Relaxed crystal structures

Se (P3121), relaxed in PBE:
{"group": "P3_121", "cell": {"a": 4.533, "c": 5.042}, "sites": [["Se", "3a", 0.2182, 0, "1/3"]]}

Se (C2/c), relaxed in PBE:
{"group": "I2/a", "cell": {"a": 8.817, "b": 5.121, "c": 7.446, "beta": 90.19}, "sites": [["Se", "4a", 0, 0, 0], ["Se", "8f", 0.145, 0.8677, 0.3078]]}

Se (R-3m), relaxed in PBE:
{"group": "R-3m", "cell": {"a": 3.754, "c": 19.897}, "sites": [["Se", "3a", 0, 0, 0], ["Se", "6c", 0, 0, 0.2545]]}
